Relaxed structures from a DFT study of the gas-phase protolysis MoF6 + CH3OH → Mo(CH3O)F5 + HF

They can include metastable forms and fragments. Learned potentials proposed many of the starting structures.

A free molecule (1 C, 5 F, 3 H, 1 Mo and 1 O atoms, singlet), relaxed in ωB97X-D3(BJ):
11
pbc="F F F"
Mo -0.74 0.909 -0.105
C 1.013 -1.522 0.212
H 1.478 -1.427 -0.782
H 1.684 -1.116 0.986
H 0.763 -2.57 0.427
O -0.18 -0.763 0.217
F -2.171 0.441 -1.144
F -1.897 1.014 1.307
F 0.638 1.482 0.986
F 0.361 0.866 -1.591
F -0.948 2.684 -0.512
